Relaxed structures from a DFT study of Mg on Hf's site next to N on O's site in HfZrO4 (Pc)

They can include metastable forms and reference structures, such as a clean host or a free molecule. Learned potentials proposed many of the starting structures, and made any amorphous part.

A periodic cell (Hf23MgNO95Zr24, charge +2, net moment 1 μB), relaxed in r2SCAN:
144
Lattice="-5.2808 -10.1022 5.078 -5.2348 5.0511 -10.1561 5.2962 -5.0511 -10.1561" pbc="T T T"
Zr -0.101 -1.149 -17.767
O -1.368 -4.862 -16.497
O -1.357 0.215 -16.488
O -0.678 -2.183 -15.952
Hf -2.422 -6.281 -15.276
Hf 0.224 -3.835 -15.201
Hf -2.4 -1.176 -15.243
O -3.801 -5.288 -14.026
O -1.164 -4.893 -13.999
O -3.798 -0.202 -13.975
O -1.17 0.16 -13.964
O -4.537 -7.934 -13.42
O -1.887 -7.224 -13.442
O -4.468 -2.914 -13.383
O 0.716 -2.89 -13.39
O -1.91 -2.197 -13.418
Zr -2.694 -4 -12.839
Zr -2.755 -8.91 -12.689
Zr -0.093 -6.259 -12.694
Zr -5.376 -6.233 -12.675
Zr 2.517 -3.871 -12.683
Zr -0.135 -1.181 -12.682
Zr -2.737 1.183 -12.692
O -3.914 -5.146 -11.463
O -4.004 -10.275 -11.406
O -1.372 -9.898 -11.405
O 1.259 -5.25 -11.407
O 3.887 -4.89 -11.414
O -1.367 -4.838 -11.433
O -3.941 -0.232 -11.407
O -1.315 0.248 -11.404
O -3.325 -7.889 -10.867
O -0.688 -7.225 -10.875
O 1.882 -2.838 -10.873
O -0.898 -2.246 -10.886
O -5.917 -7.207 -10.82
O -3.31 2.172 -10.85
O -5.34 -2.381 -10.708
Hf 0.177 -8.912 -10.158
Hf -2.447 -6.199 -10.162
Hf 2.827 -6.229 -10.152
Mg -5.225 -4.402 -10.16
Hf 0.193 -3.878 -10.168
Hf -2.42 -11.248 -10.146
Hf -5.058 -8.92 -10.138
Hf -2.346 -0.999 -10.068
Hf -5.037 1.183 -10.145
N -4.212 -2.381 -9.973
O -3.816 -10.299 -8.883
O -1.182 -9.915 -8.88
O -3.827 -5.259 -8.858
O 1.432 -5.238 -8.9
O -1.188 -4.862 -8.895
O 4.078 -4.865 -8.901
O -6.461 0.224 -8.877
O -1.176 0.217 -8.872
O -6.522 -4.92 -8.83
O -3.819 -0.118 -8.821
O -4.51 -2.765 -8.697
O 0.695 -2.88 -8.353
O -1.939 -2.178 -8.36
O -1.918 -12.28 -8.348
O -4.556 -7.957 -8.305
O 0.707 -7.932 -8.333
O -7.179 -7.26 -8.333
O -1.914 -7.222 -8.335
O 3.333 -7.192 -8.325
O -7.143 -2.153 -8.323
O -4.565 2.206 -8.35
Zr -0.153 -11.301 -7.601
Zr -2.765 -8.921 -7.616
Zr 2.482 -8.874 -7.598
Zr -5.408 -6.241 -7.597
Zr -0.133 -6.24 -7.616
Zr -8.019 -3.902 -7.639
Zr -2.72 -3.929 -7.613
Zr 2.494 -3.872 -7.629
Zr -0.132 -1.196 -7.586
Zr -5.442 -1.068 -7.553
Zr -2.773 1.249 -7.555
O 1.233 -10.294 -6.353
O -4.025 -10.306 -6.321
O -1.392 -9.915 -6.326
O -9.29 -5.264 -6.341
O -4.012 -5.228 -6.318
O 1.246 -5.245 -6.338
O -6.651 -4.851 -6.31
O -1.393 -4.871 -6.331
O -4.054 -0.141 -6.295
O -1.423 0.175 -6.328
O -3.403 -2.805 -5.935
O -0.732 -12.323 -5.811
O -3.309 -7.913 -5.766
O 1.935 -7.926 -5.771
O -5.954 -7.217 -5.751
O -0.682 -7.23 -5.757
O -8.616 -2.88 -5.81
O 1.916 -2.856 -5.811
O -5.969 -2.208 -5.836
O -0.728 -2.208 -5.796
O -3.345 2.222 -5.764
Hf 0.189 -13.991 -5.081
Hf -2.446 -11.28 -5.068
Hf -5.031 -8.896 -5.072
Hf 0.18 -8.944 -5.084
Hf -7.705 -6.218 -5.068
Hf -5.07 -3.888 -5.067
Hf 0.199 -3.869 -5.087
Hf -2.468 -1.182 -5.082
Hf -2.425 -6.238 -5.042
O -3.832 -10.301 -3.8
O -1.181 -9.922 -3.811
O -9.091 -5.228 -3.811
O -3.795 -5.232 -3.79
O -6.45 -4.857 -3.8
O -1.174 -4.858 -3.806
O -3.824 -0.185 -3.796
O -1.199 0.189 -3.816
O -1.924 -12.283 -3.265
O -4.523 -2.885 -3.277
O 0.71 -2.9 -3.264
O -1.936 -2.199 -3.293
O -4.536 -7.918 -3.248
O -7.2 -7.197 -3.242
O -1.852 -7.238 -3.203
Zr -0.061 -6.223 -2.617
Zr -0.16 -1.195 -2.551
Zr -2.766 -8.947 -2.531
Zr -5.406 -6.226 -2.532
Zr -2.744 -3.893 -2.494
O -1.471 -10.001 -1.289
O -4.077 -10.265 -1.248
O -4.049 -5.235 -1.236
O -1.364 -5.08 -1.228
O -0.757 -2.264 -0.755
O -3.228 -7.913 -0.682
O -5.97 -7.245 -0.719
O -3.345 -2.886 -0.699
Hf -2.489 -11.288 0.017
Hf -5.099 -8.926 0.012
Hf -2.549 -6.197 0.104
O -3.881 -10.311 1.268
O -3.862 -5.219 1.276
O -4.545 -7.91 1.784
